Relaxed structures: P-3m1 CaZn2As2(10-11) on Cmcm KCuO2(010)

2 cells of CaZn2As2(10-11) on 3 of KCuO2(010), with [1-210] along [100]; the film is strained by +4.0% and +3.6% in the plane and −1.7% along its normal. The learned potential PET-MAD placed the film on the substrate, for up to three pairs of terminations. DFT then relaxed up to 6 Å on each side of the interface, with the rest of the substrate held and the rest of the film rigid, and the same atoms of each slab alone.

The interface (28 As, 14 Ca, 24 Cu, 24 K, 48 O and 28 Zn atoms), relaxed in r2SCAN+rVV10:
166
Lattice="4.301 0 0 0 16.2189 0 0 0 57.6" pbc="T T F"
K 2.156 1.352 7.048
K 2.156 6.758 7.048
K 2.156 12.165 7.048
O 0.006 0.027 7.963
O 0.005 2.677 7.964
O 0.006 5.434 7.963
O 0.005 8.083 7.964
O 0.006 10.84 7.963
O 0.005 13.489 7.964
Cu 0.003 4.055 9.144
Cu 0.003 9.462 9.144
Cu 0.003 14.868 9.144
Cu 0.003 1.351 9.216
Cu 0.003 6.758 9.216
Cu 0.003 12.164 9.216
O 4.3 2.732 10.395
O 0.001 5.377 10.396
O 4.3 8.139 10.395
O 0.001 10.783 10.396
O 4.3 13.545 10.395
O 0.001 16.189 10.396
K 2.156 4.053 11.482
K 2.156 9.459 11.482
K 2.156 14.865 11.482
K 0 1.352 12.647
K 0 6.758 12.647
K 0 12.164 12.647
O 2.151 0.025 13.737
O 2.151 2.678 13.737
O 2.151 5.432 13.737
O 2.151 8.084 13.737
O 2.151 10.838 13.737
O 2.151 13.49 13.737
Cu 2.151 4.055 14.931
Cu 2.151 9.461 14.931
Cu 2.151 14.867 14.931
Cu 2.151 1.352 14.99
Cu 2.151 6.758 14.99
Cu 2.151 12.164 14.99
O 2.151 2.729 16.184
O 2.151 5.381 16.184
O 2.151 8.135 16.184
O 2.151 10.787 16.184
O 2.151 13.541 16.184
O 2.151 16.193 16.184
K 0 4.055 17.274
K 0 9.461 17.274
K 0 14.867 17.274
K 2.151 1.352 18.442
K 2.151 6.758 18.442
K 2.151 12.164 18.442
O 0 0.025 19.532
O 0 2.678 19.532
O 0 5.432 19.532
O 0 8.084 19.532
O 0 10.838 19.532
O 0 13.49 19.532
Cu 0 4.055 20.726
Cu 0 9.461 20.726
Cu 0 14.867 20.726
Cu 0 1.352 20.785
Cu 0 6.758 20.785
Cu 0 12.164 20.785
O 0 2.729 21.979
O 0 5.381 21.979
O 0 8.135 21.979
O 0 10.787 21.979
O 0 13.541 21.979
O 0 16.193 21.979
K 2.151 4.055 23.069
K 2.151 9.461 23.069
K 2.151 14.867 23.069
K 0.002 1.335 24.208
K 4.3 6.778 24.227
K 0.01 12.152 24.253
O 2.148 2.641 25.235
O 2.146 5.47 25.25
O 2.158 16.175 25.322
O 2.153 8.149 25.366
O 2.16 10.852 25.411
O 2.161 13.453 25.386
Cu 2.149 4.052 26.4
Cu 2.157 1.342 26.51
Cu 2.153 6.756 26.544
Cu 2.163 9.469 26.6
Cu 2.167 12.163 26.647
Cu 2.168 14.845 26.553
O 2.151 2.731 27.642
O 2.173 0 27.728
O 2.15 5.351 27.667
O 2.165 8.094 27.768
O 2.173 10.839 27.917
O 2.176 13.51 27.892
K 4.3 3.99 28.556
K 0.023 15.145 28.678
K 0.016 9.2 28.923
Zn 2.181 12.039 29.51
As 0.034 12.184 30.912
As 2.193 3.979 31.363
Zn 0.044 2.726 31.48
Ca 2.189 14.339 31.649
As 0.042 0.285 31.699
Ca 0.048 6.349 31.674
As 2.194 8.435 31.663
Zn 0.043 9.7 32.237
Zn 2.193 1.404 32.531
Zn 0.04 12.486 33.547
Zn 2.195 4.464 33.806
As 2.193 13.726 34.403
As 0.045 5.664 34.486
Ca 2.195 8.006 34.578
Ca 0.043 16.004 34.663
As 0.043 10.23 34.775
As 2.193 2.034 34.91
Zn 0.041 3.283 35.531
Zn 2.192 11.392 35.531
Zn 0.046 6.129 36.889
Zn 2.197 14.238 36.889
As 2.198 7.369 37.567
As 0.048 15.478 37.567
Ca 2.196 1.497 37.775
Ca 0.046 9.606 37.775
As 0.043 3.738 37.983
As 2.194 11.848 37.983
Zn 2.192 4.978 38.661
Zn 0.041 13.087 38.661
Zn 2.197 7.824 40.018
Zn 0.046 15.934 40.018
As 2.198 0.954 40.697
As 0.048 9.064 40.697
Ca 0.046 3.192 40.905
Ca 2.196 11.302 40.905
As 2.194 5.434 41.113
As 0.043 13.543 41.113
Zn 0.041 6.673 41.79
Zn 2.192 14.783 41.79
Zn 2.197 1.41 43.148
Zn 0.046 9.52 43.148
As 0.048 2.65 43.826
As 2.198 10.759 43.826
Ca 2.196 4.888 44.034
Ca 0.046 12.997 44.034
As 0.043 7.129 44.242
As 2.194 15.239 44.242
Zn 0.041 0.259 44.92
Zn 2.192 8.369 44.92
Zn 0.046 3.106 46.277
Zn 2.197 11.215 46.277
As 2.195 4.354 46.913
As 0.045 12.463 46.913
Ca 0.044 6.588 47.172
Ca 2.194 14.697 47.172
As 0.041 0.738 47.377
As 2.192 8.847 47.377
Zn 2.193 2.003 48.062
Zn 0.042 10.112 48.062
Zn 2.195 5.005 49.294
Zn 0.044 13.114 49.294
As 0.043 6.133 50.174
As 2.193 14.243 50.174
Ca 0.043 0.232 50.261
Ca 2.194 8.341 50.261
As 2.194 2.452 50.535
As 0.044 10.561 50.535
Zn 0.045 3.721 50.611
Zn 2.195 11.83 50.611

The strained slab of P-3m1 CaZn2As2(10-11) alone (28 As, 14 Ca and 28 Zn atoms), relaxed in r2SCAN+rVV10:
70
Lattice="4.301 0 0 0 16.2189 0 0 0 33.6" pbc="T T F"
Zn 0.053 2.7 7.109
Zn 2.203 10.809 7.109
As 2.204 3.965 7.154
As 0.053 12.075 7.154
As 0.053 0.278 7.516
Ca 0.053 6.159 7.454
As 2.204 8.387 7.516
Ca 2.203 14.268 7.454
Zn 2.203 1.367 8.391
Zn 0.053 9.477 8.391
Zn 2.204 4.407 9.627
Zn 0.054 12.516 9.627
As 0.054 5.661 10.334
As 2.205 13.77 10.334
Ca 2.204 7.915 10.536
Ca 0.054 16.025 10.536
As 2.204 2.05 10.778
As 0.053 10.16 10.778
Zn 0.053 3.291 11.429
Zn 2.203 11.4 11.429
Zn 0.058 6.137 12.787
Zn 2.208 14.246 12.787
As 2.21 7.377 13.466
As 0.059 15.486 13.466
Ca 2.208 1.505 13.673
Ca 0.057 9.614 13.673
As 0.055 3.746 13.881
As 2.205 11.856 13.881
Zn 2.203 4.986 14.559
Zn 0.053 13.095 14.559
Zn 2.208 7.832 15.916
Zn 0.058 15.942 15.916
As 2.21 0.963 16.595
As 0.059 9.072 16.595
Ca 0.057 3.2 16.803
Ca 2.208 11.31 16.803
As 2.205 5.442 17.011
As 0.055 13.551 17.011
Zn 0.053 6.681 17.688
Zn 2.203 14.791 17.688
Zn 2.208 1.418 19.046
Zn 0.058 9.528 19.046
As 0.059 2.658 19.724
As 2.21 10.767 19.724
Ca 2.208 4.896 19.932
Ca 0.057 13.005 19.932
As 0.055 7.137 20.14
As 2.205 15.247 20.14
Zn 0.053 0.267 20.818
Zn 2.203 8.377 20.818
Zn 0.058 3.114 22.175
Zn 2.208 11.223 22.175
As 2.207 4.362 22.811
As 0.056 12.471 22.811
Ca 0.055 6.596 23.07
Ca 2.206 14.706 23.07
As 0.053 0.746 23.275
As 2.203 8.855 23.275
Zn 2.204 2.011 23.96
Zn 0.054 10.12 23.96
Zn 2.206 5.013 25.193
Zn 0.056 13.123 25.193
As 0.054 6.141 26.073
As 2.205 14.251 26.073
Ca 0.055 0.24 26.159
Ca 2.206 8.349 26.159
As 2.206 2.46 26.433
As 0.055 10.569 26.433
Zn 0.056 3.729 26.509
Zn 2.207 11.838 26.509
